Relaxed structures: RbGaH4

In RbGaH4, every Ga atom was replaced by Al, Sc or In. Each began in the structure of RbGaH4, and the atoms and the lattice relaxed within its symmetry.

RbGaH4 (I-4m2), unstable to distortion according to a learned potential, relaxed in PBEsol (GPAW) (doubtful):
{"group": "I-4m2", "cell": {"a": 6.685, "c": 4.403}, "sites": [["Ga", "2b", 0, 0, 0.5], ["H", "8i", 0, 0.1989, 0.7138], ["Rb", "2c", 0, 0.5, 0.25]]}

RbAlH4 (I-4m2), unstable to distortion according to a learned potential, relaxed in PBEsol (GPAW) (doubtful):
{"group": "I-4m2", "cell": {"a": 6.889, "c": 4.134}, "sites": [["Al", "2b", 0, 0, 0.5], ["H", "8i", 0, 0.1977, 0.7218], ["Rb", "2c", 0, 0.5, 0.25]]}

RbInH4 (I-4m2), held on the lattice of RbGaH4, relaxed in PBEsol (GPAW) (doubtful):
{"group": "I-4m2", "cell": {"a": 6.685, "c": 4.402}, "sites": [["H", "8i", 0, 0.2152, 0.73], ["In", "2b", 0, 0, 0.5], ["Rb", "2c", 0, 0.5, 0.25]]}
